Relaxed structures from a DFT study of IrH(PF3) adsorbed on Ir(111)

They can include metastable forms and reference structures, such as a clean host or a free molecule. Learned potentials proposed many of the starting structures, and made any amorphous part.

A slab (F3HIr97P), relaxed in rev-vdW-DF2 with the first 64 atoms held:
102
Lattice="10.9144 0 0 -5.4572 9.4522 0 0 0 30" pbc="T T F"
Ir 1.364 0.788 6
Ir 4.093 0.788 6
Ir 6.822 0.788 6
Ir 9.55 0.788 6
Ir 0 3.151 6
Ir 2.729 3.151 6
Ir 5.457 3.151 6
Ir 8.186 3.151 6
Ir -1.364 5.514 6
Ir 1.364 5.514 6
Ir 4.093 5.514 6
Ir 6.822 5.514 6
Ir -2.729 7.877 6
Ir 0 7.877 6
Ir 2.729 7.877 6
Ir 5.457 7.877 6
Ir 0 0 8.228
Ir 2.729 0 8.228
Ir 5.457 0 8.228
Ir 8.186 0 8.228
Ir -1.364 2.363 8.228
Ir 1.364 2.363 8.228
Ir 4.093 2.363 8.228
Ir 6.822 2.363 8.228
Ir -2.729 4.726 8.228
Ir 0 4.726 8.228
Ir 2.729 4.726 8.228
Ir 5.457 4.726 8.228
Ir -4.093 7.089 8.228
Ir -1.364 7.089 8.228
Ir 1.364 7.089 8.228
Ir 4.093 7.089 8.228
Ir 0 1.575 10.456
Ir 2.729 1.575 10.456
Ir 5.457 1.575 10.456
Ir 8.186 1.575 10.456
Ir -1.364 3.938 10.456
Ir 1.364 3.938 10.456
Ir 4.093 3.938 10.456
Ir 6.822 3.938 10.456
Ir -2.729 6.301 10.456
Ir 0 6.301 10.456
Ir 2.729 6.301 10.456
Ir 5.457 6.301 10.456
Ir -4.093 8.665 10.456
Ir -1.364 8.665 10.456
Ir 1.364 8.665 10.456
Ir 4.093 8.665 10.456
Ir 1.364 0.788 12.684
Ir 4.093 0.788 12.684
Ir 6.822 0.788 12.684
Ir 9.55 0.788 12.684
Ir 0 3.151 12.684
Ir 2.729 3.151 12.684
Ir 5.457 3.151 12.684
Ir 8.186 3.151 12.684
Ir -1.364 5.514 12.684
Ir 1.364 5.514 12.684
Ir 4.093 5.514 12.684
Ir 6.822 5.514 12.684
Ir -2.729 7.877 12.684
Ir 0 7.877 12.684
Ir 2.729 7.877 12.684
Ir 5.457 7.877 12.684
Ir -1.36 2.365 14.902
Ir 1.369 2.371 14.895
Ir 4.096 2.361 14.901
Ir 6.826 2.361 14.894
Ir -2.72 4.725 14.895
Ir 0.006 4.74 14.918
Ir 2.728 4.738 14.915
Ir 5.463 4.722 14.896
Ir -4.087 7.086 14.905
Ir -1.348 7.081 14.915
Ir 1.367 7.084 14.907
Ir 4.081 7.078 14.911
Ir -2.719 9.446 14.899
Ir 0.012 9.436 14.918
Ir 2.718 9.435 14.916
Ir 5.452 9.444 14.894
Ir 0.013 1.568 17.081
Ir 2.731 1.567 17.08
Ir 5.467 1.581 17.078
Ir 8.203 1.58 17.08
Ir -1.364 3.915 17.081
Ir 1.383 3.902 17.079
Ir 4.111 3.919 17.08
Ir 6.837 3.928 17.082
Ir 2.811 6.247 17.133
Ir -2.739 6.291 17.081
Ir 5.485 6.291 17.083
Ir -4.085 8.662 17.082
Ir -1.38 8.678 17.08
Ir 1.365 8.734 17.134
Ir 4.125 8.668 17.074
Ir -0.037 6.274 17.177
H -0.053 6.239 18.86
Ir 1.575 7.183 19.141
F 8.804 0.108 20.482
F 4.489 7.472 20.544
P 3.015 8.021 20.512
F 2.703 7.899 22.055

A slab (F3HIr97P), relaxed in rev-vdW-DF2 with the first 64 atoms held:
102
Lattice="10.9144 0 0 -5.4572 9.4522 0 0 0 30" pbc="T T F"
Ir 1.364 0.788 6
Ir 4.093 0.788 6
Ir 6.822 0.788 6
Ir 9.55 0.788 6
Ir 0 3.151 6
Ir 2.729 3.151 6
Ir 5.457 3.151 6
Ir 8.186 3.151 6
Ir -1.364 5.514 6
Ir 1.364 5.514 6
Ir 4.093 5.514 6
Ir 6.822 5.514 6
Ir -2.729 7.877 6
Ir 0 7.877 6
Ir 2.729 7.877 6
Ir 5.457 7.877 6
Ir 0 0 8.228
Ir 2.729 0 8.228
Ir 5.457 0 8.228
Ir 8.186 0 8.228
Ir -1.364 2.363 8.228
Ir 1.364 2.363 8.228
Ir 4.093 2.363 8.228
Ir 6.822 2.363 8.228
Ir -2.729 4.726 8.228
Ir 0 4.726 8.228
Ir 2.729 4.726 8.228
Ir 5.457 4.726 8.228
Ir -4.093 7.089 8.228
Ir -1.364 7.089 8.228
Ir 1.364 7.089 8.228
Ir 4.093 7.089 8.228
Ir 0 1.575 10.456
Ir 2.729 1.575 10.456
Ir 5.457 1.575 10.456
Ir 8.186 1.575 10.456
Ir -1.364 3.938 10.456
Ir 1.364 3.938 10.456
Ir 4.093 3.938 10.456
Ir 6.822 3.938 10.456
Ir -2.729 6.301 10.456
Ir 0 6.301 10.456
Ir 2.729 6.301 10.456
Ir 5.457 6.301 10.456
Ir -4.093 8.665 10.456
Ir -1.364 8.665 10.456
Ir 1.364 8.665 10.456
Ir 4.093 8.665 10.456
Ir 1.364 0.788 12.684
Ir 4.093 0.788 12.684
Ir 6.822 0.788 12.684
Ir 9.55 0.788 12.684
Ir 0 3.151 12.684
Ir 2.729 3.151 12.684
Ir 5.457 3.151 12.684
Ir 8.186 3.151 12.684
Ir -1.364 5.514 12.684
Ir 1.364 5.514 12.684
Ir 4.093 5.514 12.684
Ir 6.822 5.514 12.684
Ir -2.729 7.877 12.684
Ir 0 7.877 12.684
Ir 2.729 7.877 12.684
Ir 5.457 7.877 12.684
Ir 2.735 -0.001 14.896
Ir 5.468 0.007 14.908
Ir 8.186 0.002 14.905
Ir 1.367 2.361 14.902
Ir 4.104 2.363 14.903
Ir 6.821 2.359 14.909
Ir 9.541 2.352 14.915
Ir -0.007 4.717 14.903
Ir 2.734 4.722 14.9
Ir 5.462 4.718 14.906
Ir 8.174 4.713 14.921
Ir -4.087 7.088 14.895
Ir -1.361 7.087 14.901
Ir 1.368 7.093 14.897
Ir 4.096 7.087 14.901
Ir -5.45 9.448 14.897
Ir 5.42 1.543 17.132
Ir 8.287 1.509 17.127
Ir 0.039 1.568 17.085
Ir 2.745 1.567 17.082
Ir -1.344 3.935 17.09
Ir 1.376 3.934 17.082
Ir 4.088 3.94 17.083
Ir 6.822 4.025 17.127
Ir -2.706 6.312 17.084
Ir 0.015 6.295 17.081
Ir 2.736 6.294 17.082
Ir 5.466 6.308 17.079
Ir 1.376 8.643 17.084
Ir 4.115 8.64 17.082
Ir -4.073 8.658 17.082
Ir -1.349 8.658 17.085
Ir 7.032 2.455 19.091
H 5.997 1.85 20.161
F -1.425 3.962 20.56
P 8.154 3.16 20.793
F 8.699 2.114 21.833
F 7.466 4.154 21.798

A slab (F3HIr97P), relaxed in rev-vdW-DF2 with the first 64 atoms held:
102
Lattice="10.9144 0 0 -5.4572 9.4522 0 0 0 30" pbc="T T F"
Ir 1.364 0.788 6
Ir 4.093 0.788 6
Ir 6.822 0.788 6
Ir 9.55 0.788 6
Ir 0 3.151 6
Ir 2.729 3.151 6
Ir 5.457 3.151 6
Ir 8.186 3.151 6
Ir -1.364 5.514 6
Ir 1.364 5.514 6
Ir 4.093 5.514 6
Ir 6.822 5.514 6
Ir -2.729 7.877 6
Ir 0 7.877 6
Ir 2.729 7.877 6
Ir 5.457 7.877 6
Ir 0 0 8.228
Ir 2.729 0 8.228
Ir 5.457 0 8.228
Ir 8.186 0 8.228
Ir -1.364 2.363 8.228
Ir 1.364 2.363 8.228
Ir 4.093 2.363 8.228
Ir 6.822 2.363 8.228
Ir -2.729 4.726 8.228
Ir 0 4.726 8.228
Ir 2.729 4.726 8.228
Ir 5.457 4.726 8.228
Ir -4.093 7.089 8.228
Ir -1.364 7.089 8.228
Ir 1.364 7.089 8.228
Ir 4.093 7.089 8.228
Ir 0 1.575 10.456
Ir 2.729 1.575 10.456
Ir 5.457 1.575 10.456
Ir 8.186 1.575 10.456
Ir -1.364 3.938 10.456
Ir 1.364 3.938 10.456
Ir 4.093 3.938 10.456
Ir 6.822 3.938 10.456
Ir -2.729 6.301 10.456
Ir 0 6.301 10.456
Ir 2.729 6.301 10.456
Ir 5.457 6.301 10.456
Ir -4.093 8.665 10.456
Ir -1.364 8.665 10.456
Ir 1.364 8.665 10.456
Ir 4.093 8.665 10.456
Ir 1.364 0.788 12.684
Ir 4.093 0.788 12.684
Ir 6.822 0.788 12.684
Ir 9.55 0.788 12.684
Ir 0 3.151 12.684
Ir 2.729 3.151 12.684
Ir 5.457 3.151 12.684
Ir 8.186 3.151 12.684
Ir -1.364 5.514 12.684
Ir 1.364 5.514 12.684
Ir 4.093 5.514 12.684
Ir 6.822 5.514 12.684
Ir -2.729 7.877 12.684
Ir 0 7.877 12.684
Ir 2.729 7.877 12.684
Ir 5.457 7.877 12.684
Ir 1.368 2.371 14.894
Ir 4.098 2.359 14.905
Ir 6.826 2.356 14.895
Ir 9.551 2.358 14.902
Ir -2.724 4.724 14.894
Ir 0.01 4.744 14.916
Ir 2.732 4.742 14.911
Ir 5.464 4.723 14.895
Ir -4.089 7.087 14.901
Ir -1.344 7.087 14.918
Ir 1.37 7.09 14.907
Ir 4.082 7.084 14.915
Ir -2.719 9.446 14.899
Ir 0.015 9.442 14.915
Ir 2.72 9.44 14.918
Ir 5.452 9.444 14.895
Ir 0.013 1.568 17.08
Ir 2.735 1.57 17.082
Ir 5.461 1.59 17.081
Ir 8.206 1.587 17.081
Ir -1.36 3.922 17.08
Ir 1.377 3.908 17.074
Ir 4.116 3.919 17.083
Ir 6.838 3.93 17.082
Ir -2.729 6.29 17.078
Ir -0.06 6.266 17.134
Ir 2.817 6.258 17.133
Ir 5.483 6.295 17.08
Ir -4.085 8.667 17.08
Ir -1.384 8.671 17.08
Ir 4.134 8.667 17.079
Ir 1.369 8.711 17.177
H 1.389 8.743 18.859
Ir 1.392 6.86 19.141
F 0.255 4.111 20.462
P 1.398 5.193 20.51
F 2.631 4.217 20.56
F 1.316 5.52 22.052

A slab (F3HIr97P), relaxed in rev-vdW-DF2 with the first 64 atoms held:
102
Lattice="10.9144 0 0 -5.4572 9.4522 0 0 0 30" pbc="T T F"
Ir 1.364 0.788 6
Ir 4.093 0.788 6
Ir 6.822 0.788 6
Ir 9.55 0.788 6
Ir 0 3.151 6
Ir 2.729 3.151 6
Ir 5.457 3.151 6
Ir 8.186 3.151 6
Ir -1.364 5.514 6
Ir 1.364 5.514 6
Ir 4.093 5.514 6
Ir 6.822 5.514 6
Ir -2.729 7.877 6
Ir 0 7.877 6
Ir 2.729 7.877 6
Ir 5.457 7.877 6
Ir 0 0 8.228
Ir 2.729 0 8.228
Ir 5.457 0 8.228
Ir 8.186 0 8.228
Ir -1.364 2.363 8.228
Ir 1.364 2.363 8.228
Ir 4.093 2.363 8.228
Ir 6.822 2.363 8.228
Ir -2.729 4.726 8.228
Ir 0 4.726 8.228
Ir 2.729 4.726 8.228
Ir 5.457 4.726 8.228
Ir -4.093 7.089 8.228
Ir -1.364 7.089 8.228
Ir 1.364 7.089 8.228
Ir 4.093 7.089 8.228
Ir 0 1.575 10.456
Ir 2.729 1.575 10.456
Ir 5.457 1.575 10.456
Ir 8.186 1.575 10.456
Ir -1.364 3.938 10.456
Ir 1.364 3.938 10.456
Ir 4.093 3.938 10.456
Ir 6.822 3.938 10.456
Ir -2.729 6.301 10.456
Ir 0 6.301 10.456
Ir 2.729 6.301 10.456
Ir 5.457 6.301 10.456
Ir -4.093 8.665 10.456
Ir -1.364 8.665 10.456
Ir 1.364 8.665 10.456
Ir 4.093 8.665 10.456
Ir 1.364 0.788 12.684
Ir 4.093 0.788 12.684
Ir 6.822 0.788 12.684
Ir 9.55 0.788 12.684
Ir 0 3.151 12.684
Ir 2.729 3.151 12.684
Ir 5.457 3.151 12.684
Ir 8.186 3.151 12.684
Ir -1.364 5.514 12.684
Ir 1.364 5.514 12.684
Ir 4.093 5.514 12.684
Ir 6.822 5.514 12.684
Ir -2.729 7.877 12.684
Ir 0 7.877 12.684
Ir 2.729 7.877 12.684
Ir 5.457 7.877 12.684
Ir 0.003 -0.001 14.885
Ir 2.747 0.001 14.903
Ir 5.462 0.014 14.938
Ir 4.11 2.348 14.912
Ir 6.807 2.344 14.918
Ir 1.372 2.362 14.895
Ir 9.546 2.36 14.892
Ir 2.734 4.72 14.901
Ir 5.462 4.707 14.892
Ir 8.186 4.718 14.902
Ir 0.004 4.752 14.921
Ir -4.089 7.082 14.89
Ir -1.356 7.105 14.907
Ir 1.366 7.102 14.909
Ir 4.1 7.083 14.89
Ir 2.717 9.45 14.904
Ir 0.009 1.573 17.072
Ir 2.705 1.569 17.074
Ir 8.229 1.563 17.077
Ir -1.353 3.929 17.076
Ir 1.374 3.927 17.078
Ir 4.1 3.932 17.075
Ir 6.837 3.932 17.071
Ir -2.746 6.264 17.079
Ir 0.013 6.282 17.139
Ir 2.78 6.258 17.077
Ir 5.472 6.289 17.075
Ir -1.481 8.637 17.127
Ir 1.504 8.621 17.13
Ir -4.104 8.655 17.068
Ir 4.125 8.659 17.071
Ir 5.472 1.55 17.41
Ir 0.009 8.213 19.041
P 5.463 1.894 19.536
H 0.009 6.736 19.635
F 5.521 3.37 20.084
F 6.627 1.322 20.441
F 4.241 1.417 20.413
